Relaxed structures: In0.625Al0.0625Ga0.3125As0.8125P0.1875/InP on InP(001)

Each layer is strained to the substrate's lattice, and an alloy is one quasirandom cell.

Bulk In0.625Al0.0625Ga0.3125As0.8125P0.1875, strained in its (001) plane (1 Al, 13 As, 5 Ga, 10 In and 3 P atoms), relaxed in r2SCAN+rVV10:
32
Lattice="8.3226 0 0 0 8.3226 0 0 0 11.7648" pbc="T T T"
Al 4.196 4.21 0.743
Ga 8.272 4.165 0.769
Ga 4.235 8.275 0.808
In 8.24 8.321 0.824
As 2.081 4.169 2.019
As 2.189 8.315 2.133
As 6.225 4.17 2.192
P 6.121 8.313 2.295
In 2.117 2.113 3.622
Ga 6.193 2.066 3.581
In 2.109 6.209 3.637
Ga 6.199 6.256 3.593
As 8.208 2.059 5
As 8.206 6.263 5.003
As 4.267 2.169 5.116
As 4.267 6.155 5.118
Ga 4.217 4.162 6.548
In 4.231 0.001 6.606
In 8.288 4.166 6.552
In 8.246 8.316 6.612
As 2.203 4.172 7.977
As 6.137 4.17 8.041
As 2.083 8.313 8.101
P 6.234 8.312 8.154
In 2.133 2.112 9.62
In 6.205 2.074 9.584
In 6.17 6.248 9.622
In 2.171 6.212 9.658
As 8.305 2.174 11.116
As 8.307 6.149 11.112
As 4.197 2.067 11.242
P 4.199 6.255 11.237

A superlattice of the two layers (2 Al, 20 As, 9 Ga, 37 In and 28 P atoms), relaxed in r2SCAN:
96
Lattice="8.3226 0 0 0 8.3226 0 0 0 35.303" pbc="T T T"
Al 4.193 4.161 0.69
Ga 8.272 4.161 0.693
Ga 4.244 0 0.753
In 8.235 0.002 0.768
As 2.075 4.159 1.963
As 2.189 0.003 2.075
As 6.227 4.16 2.134
P 6.122 0.002 2.25
Ga 6.197 2.07 3.547
Ga 6.194 6.254 3.538
In 2.105 2.114 3.582
In 2.109 6.21 3.573
As 8.207 2.059 4.976
As 8.207 6.263 4.955
As 4.262 2.169 5.077
As 4.262 6.155 5.071
Ga 4.214 4.164 6.514
In 8.289 4.172 6.523
In 4.224 8.321 6.572
In 8.245 8.31 6.584
As 2.204 4.173 7.953
As 6.133 4.172 8.013
As 2.082 8.312 8.083
P 6.228 8.311 8.129
In 2.137 2.115 9.605
In 6.2 2.075 9.564
In 2.173 6.209 9.645
In 6.168 6.246 9.604
As 8.303 2.183 11.098
As 8.305 6.139 11.098
As 4.198 2.068 11.24
P 4.2 6.251 11.234
Al 4.199 4.21 12.519
Ga 8.271 4.163 12.541
Ga 4.236 8.27 12.58
In 8.249 8.321 12.557
As 2.082 4.171 13.799
As 2.176 8.312 13.897
As 6.226 4.169 13.983
P 6.147 8.311 14.05
Ga 6.206 2.045 15.363
In 2.103 2.107 15.398
In 2.089 6.215 15.421
Ga 6.22 6.274 15.379
As 8.21 2.07 16.808
As 8.208 6.251 16.836
As 4.265 2.091 16.869
As 4.266 6.23 16.872
In 4.196 0 18.439
In 8.283 0.007 18.424
In 8.267 4.153 18.406
In 4.212 4.16 18.462
P 2.074 0.002 19.87
P 2.065 4.159 19.857
P 6.244 0.002 19.954
P 6.255 4.158 19.968
In 2.076 2.084 21.365
In 6.245 2.076 21.431
In 2.074 6.238 21.361
In 6.247 6.246 21.425
P 0.017 2.081 22.879
P 4.143 2.082 22.872
P 0.017 6.242 22.877
P 4.144 6.24 22.867
In 0.009 0 24.355
In 0.007 4.162 24.358
In 4.154 4.163 24.354
In 4.153 8.322 24.351
P 2.081 0 25.836
P 6.243 0 25.826
P 2.081 4.162 25.842
P 6.242 4.162 25.832
In 2.079 2.078 27.314
In 6.245 2.079 27.315
In 2.079 6.246 27.315
In 6.245 6.245 27.315
P 0.005 2.08 28.8
P 4.158 2.072 28.788
P 0.005 6.244 28.801
P 4.158 6.252 28.788
In 4.148 4.162 30.248
In 0.01 0.001 30.286
In 4.154 0 30.283
In 0.016 4.162 30.282
P 6.242 0.001 31.749
P 6.226 4.162 31.71
P 2.083 0.001 31.788
P 2.101 4.162 31.77
In 6.223 2.1 33.199
In 6.225 6.225 33.199
In 2.105 2.088 33.27
In 2.103 6.237 33.269
P 8.291 2.168 34.682
P 8.291 6.156 34.685
P 4.201 2.073 34.763
P 4.201 6.251 34.765
